Relaxed surfaces of Fe3Ga2 (R-3m)

Miller indices refer to the conventional cell with roughly a = 5.0 Å, c = 18.3 Å. A slab's termination, or an adsorbate's site, needn't be the most stable one. Unless it was free, the lattice is the bulk crystal's, which may come from another functional.

A (0001) slab (12 Fe and 8 Ga atoms, net moment 27.4 μB), relaxed in r2SCAN with the first 6 atoms held:
20
Lattice="5.0025 0 0 -2.5012 4.3323 0 0 0 24.8465" pbc="T T F"
Fe 0 1.431 11.333
Fe -1.262 3.617 11.333
Fe 1.262 3.617 11.333
Ga 2.501 1.444 11.453
Ga 0 2.888 13.393
Ga 0 0 13.454
Ga 0 0 7.102
Ga 2.501 1.444 7.092
Ga 0 2.888 9.078
Fe 1.263 0.729 9.191
Fe 3.74 0.729 9.191
Fe 2.501 2.874 9.191
Ga 2.501 1.444 15.309
Fe 0 1.458 15.524
Fe -1.239 3.603 15.524
Fe 1.239 3.603 15.524
Fe 2.501 0.006 17.57
Fe 1.256 2.163 17.57
Fe 3.747 2.163 17.57
Ga 0 0 17.958

A (0001) slab (24 Fe and 16 Ga atoms, net moment 56.9 μB), relaxed in r2SCAN:
40
Lattice="5.0025 0 0 0 8.6646 0 0 0 26.847" pbc="T T F"
Ga 0 1.441 7.075
Ga 2.501 1.848 7.098
Ga 0 3.838 8.883
Ga 2.501 8.087 8.855
Fe 2.501 3.807 9.205
Fe 0 8.143 9.173
Fe 1.249 1.625 9.294
Fe 3.754 1.625 9.294
Fe 1.242 5.967 9.372
Fe 3.76 5.967 9.372
Fe 1.269 3.6 11.295
Fe 3.733 3.6 11.295
Fe 1.228 7.931 11.279
Fe 3.775 7.931 11.279
Fe 0 1.424 11.355
Fe 2.501 5.748 11.399
Ga 2.501 1.42 11.585
Ga 0 5.75 11.658
Ga 0 2.929 13.404
Ga 2.501 7.281 13.394
Ga 0 8.624 13.443
Ga 2.501 4.272 13.453
Ga 0 5.803 15.189
Ga 2.501 1.468 15.262
Fe 2.501 5.805 15.448
Fe 0 1.464 15.492
Fe 1.228 3.622 15.568
Fe 3.775 3.622 15.568
Fe 1.269 7.953 15.552
Fe 3.733 7.953 15.552
Fe 1.242 5.586 17.475
Fe 3.76 5.586 17.475
Fe 1.249 1.263 17.553
Fe 3.754 1.263 17.553
Fe 2.501 7.746 17.642
Fe 0 3.41 17.674
Ga 2.501 3.465 17.992
Ga 0 7.715 17.964
Ga 2.501 1.04 19.749
Ga 0 1.447 19.772

A (10-11) slab (18 Fe and 12 Ga atoms, net moment 42.7 μB), relaxed in r2SCAN:
30
Lattice="5.0025 0 0 -2.5012 6.4859 0 0 0 25.9333" pbc="T T F"
Ga 0 3.326 6.873
Fe 2.501 3.621 7.065
Ga 2.501 5.997 8.183
Fe 1.255 1.682 8.33
Fe 3.748 1.682 8.33
Fe -1.254 3.969 9.063
Fe 1.254 3.969 9.063
Ga 0 6.187 9.358
Fe 2.501 2.077 10.434
Ga 0 1.953 10.475
Fe 0 4.479 11.207
Ga 2.501 4.566 11.211
Ga 2.501 0.355 12.226
Fe 1.232 2.551 12.59
Fe 3.771 2.551 12.59
Fe -1.232 4.9 13.344
Fe 1.232 4.9 13.344
Ga 0 0.61 13.708
Ga 2.501 2.885 14.723
Fe 0 2.972 14.726
Fe 2.501 5.373 15.5
Ga 0 5.498 15.458
Ga 0 1.264 16.575
Fe -1.254 3.481 16.87
Fe 1.254 3.481 16.87
Fe -1.255 5.769 17.604
Fe 1.255 5.769 17.604
Ga 2.501 1.454 17.75
Fe 2.501 3.829 18.869
Ga 0 4.124 19.06

A (0001) slab (12 Fe and 8 Ga atoms, net moment 24.7 μB), relaxed in RPBE with the first 10 atoms held:
20
Lattice="5.0654 0 0 -2.5327 4.3867 0 0 0 24.8813" pbc="T T F"
Ga 0 0 5.818
Ga 2.533 1.462 5.824
Ga 0 2.924 7.787
Fe 1.27 0.733 7.945
Fe 3.795 0.733 7.945
Fe 2.533 2.92 7.945
Fe 0 1.45 10.073
Fe -1.277 3.662 10.073
Fe 1.277 3.662 10.073
Ga 2.533 1.462 10.217
Ga 0 0 12.197
Ga 0 2.924 12.166
Ga 2.533 1.462 14.073
Fe 0 1.479 14.296
Fe -1.252 3.647 14.296
Fe 1.252 3.647 14.296
Fe 2.533 0.02 16.354
Fe 1.283 2.184 16.354
Fe 3.782 2.184 16.354
Ga 0 0 16.741

A (0001) slab with O added as an adsorbate (36 Fe, 24 Ga and 1 O atoms, net moment 74.7 μB), relaxed in RPBE with the first 30 atoms held:
61
Lattice="0 8.7734 0 -7.598 4.3867 0 0 0 24.8813" pbc="T T F"
Ga 0 0 5.818
Ga -2.533 1.462 5.824
Ga -2.533 4.387 5.818
Ga -5.065 5.849 5.824
Ga 0 5.849 5.824
Ga -5.065 8.773 5.818
Ga -5.065 2.924 7.787
Ga 0 2.924 7.787
Ga -2.533 7.311 7.787
Fe -1.27 0.733 7.945
Fe -2.533 2.92 7.945
Fe -6.328 5.12 7.945
Fe -3.803 5.12 7.945
Fe -1.263 5.12 7.945
Fe -5.065 7.307 7.945
Fe 0 7.307 7.945
Fe -6.336 9.507 7.945
Fe -3.795 9.507 7.945
Fe 0 1.45 10.073
Fe -6.342 3.662 10.073
Fe -3.788 3.662 10.073
Fe -1.277 3.662 10.073
Fe -2.533 5.837 10.073
Fe -6.321 8.049 10.073
Fe -3.81 8.049 10.073
Fe -1.256 8.049 10.073
Fe -5.065 10.223 10.073
Ga -2.533 1.462 10.217
Ga -5.065 5.849 10.217
Ga 0 5.849 10.217
Ga -0.024 0.014 12.203
Ga -5.061 2.922 12.166
Ga -0.004 2.922 12.166
Ga -2.533 4.359 12.203
Ga -2.533 7.316 12.166
Ga -5.041 8.787 12.203
Ga -5.065 5.849 14.044
Ga 0 5.849 14.044
Ga -2.533 1.462 14.216
Fe -3.828 3.644 14.32
Fe -1.237 3.644 14.32
Fe -6.331 3.655 14.269
Fe -2.533 5.85 14.269
Fe -7.594 5.88 14.32
Fe -6.332 8.042 14.269
Fe -3.774 8.023 14.32
Fe -1.291 8.023 14.32
Fe -5.069 10.267 14.32
Fe -5.045 4.383 16.318
Fe -0.02 4.383 16.318
Fe -6.345 6.565 16.318
Fe -3.806 6.599 16.318
Fe -1.26 6.599 16.318
Fe -6.318 10.951 16.318
Fe -3.798 2.193 16.565
Fe -1.267 2.193 16.565
Ga -7.544 4.355 16.648
Ga -2.533 4.449 16.648
Ga -5.12 8.742 16.648
Fe -2.533 8.774 16.565
O -2.533 1.462 17.781

A (0001) slab with O added as an adsorbate (36 Fe, 24 Ga and 1 O atoms, net moment 72.7 μB), relaxed in RPBE with the first 30 atoms held:
61
Lattice="0 8.7734 0 -7.598 4.3867 0 0 0 24.8813" pbc="T T F"
Ga 0 0 5.818
Ga -2.533 1.462 5.824
Ga -2.533 4.387 5.818
Ga -5.065 5.849 5.824
Ga 0 5.849 5.824
Ga -5.065 8.773 5.818
Ga -5.065 2.924 7.787
Ga 0 2.924 7.787
Ga -2.533 7.311 7.787
Fe -1.27 0.733 7.945
Fe -2.533 2.92 7.945
Fe -6.328 5.12 7.945
Fe -3.803 5.12 7.945
Fe -1.263 5.12 7.945
Fe -5.065 7.307 7.945
Fe 0 7.307 7.945
Fe -6.336 9.507 7.945
Fe -3.795 9.507 7.945
Fe 0 1.45 10.073
Fe -6.342 3.662 10.073
Fe -3.788 3.662 10.073
Fe -1.277 3.662 10.073
Fe -2.533 5.837 10.073
Fe -6.321 8.049 10.073
Fe -3.81 8.049 10.073
Fe -1.256 8.049 10.073
Fe -5.065 10.223 10.073
Ga -2.533 1.462 10.217
Ga -5.065 5.849 10.217
Ga 0 5.849 10.217
Ga 0 2.924 12.149
Ga -2.533 7.311 12.149
Ga -5.065 2.924 12.196
Ga -7.577 4.375 12.2
Ga -2.554 4.375 12.2
Ga -5.065 8.798 12.2
Ga -2.559 1.478 14.076
Ga -5.065 5.818 14.076
Ga -7.571 10.251 14.076
Fe -0.019 1.489 14.267
Fe -1.234 3.659 14.267
Fe -2.514 5.875 14.267
Fe -6.345 8.013 14.267
Fe -3.785 8.013 14.267
Fe -1.299 8.045 14.267
Fe -6.324 3.651 14.374
Fe -3.807 3.651 14.374
Fe -5.065 10.245 14.374
Fe -1.321 2.21 16.303
Fe -6.319 6.525 16.303
Fe -3.812 6.525 16.303
Fe -1.212 6.597 16.303
Fe -7.556 8.812 16.303
Fe -2.574 8.812 16.303
Fe -3.78 2.182 16.49
Fe -5.065 4.409 16.49
Fe -6.351 10.956 16.49
Ga -0.077 0.045 16.664
Ga -2.455 4.431 16.664
Ga -5.065 8.684 16.664
O -5.065 2.924 17.626

A (0001) slab (36 Fe and 24 Ga atoms, net moment 74.7 μB), relaxed in RPBE with the first 30 atoms held:
60
Lattice="0 8.7734 0 -7.598 4.3867 0 0 0 24.8813" pbc="T T F"
Ga 0 0 5.818
Ga -2.533 1.462 5.824
Ga -2.533 4.387 5.818
Ga -5.065 5.849 5.824
Ga 0 5.849 5.824
Ga -5.065 8.773 5.818
Ga -5.065 2.924 7.787
Ga 0 2.924 7.787
Ga -2.533 7.311 7.787
Fe -1.27 0.733 7.945
Fe -2.533 2.92 7.945
Fe -6.328 5.12 7.945
Fe -3.803 5.12 7.945
Fe -1.263 5.12 7.945
Fe -5.065 7.307 7.945
Fe 0 7.307 7.945
Fe -6.336 9.507 7.945
Fe -3.795 9.507 7.945
Fe 0 1.45 10.073
Fe -6.342 3.662 10.073
Fe -3.788 3.662 10.073
Fe -1.277 3.662 10.073
Fe -2.533 5.837 10.073
Fe -6.321 8.049 10.073
Fe -3.81 8.049 10.073
Fe -1.256 8.049 10.073
Fe -5.065 10.223 10.073
Ga -2.533 1.462 10.217
Ga -5.065 5.849 10.217
Ga 0 5.849 10.217
Ga -0.001 0.001 12.201
Ga -5.064 2.924 12.168
Ga -0.001 2.924 12.168
Ga -2.533 4.386 12.201
Ga -2.533 7.313 12.168
Ga -5.064 8.774 12.201
Ga -2.533 1.462 14.079
Ga -5.065 5.849 14.078
Ga 0 5.849 14.078
Fe 0 1.481 14.302
Fe -6.316 3.647 14.301
Fe -3.816 3.646 14.302
Fe -1.25 3.646 14.302
Fe -2.533 5.867 14.301
Fe -6.347 8.034 14.301
Fe -3.782 8.032 14.302
Fe -1.283 8.032 14.302
Fe -5.066 10.255 14.302
Fe -3.78 2.183 16.361
Fe -1.285 2.183 16.361
Fe -5.065 4.406 16.36
Fe 0 4.406 16.36
Fe -6.315 6.57 16.36
Fe -3.816 6.571 16.36
Fe -1.249 6.571 16.36
Fe -2.533 8.795 16.361
Fe -6.348 10.957 16.36
Ga 0.001 0 16.75
Ga -2.533 4.388 16.75
Ga -5.066 8.773 16.75
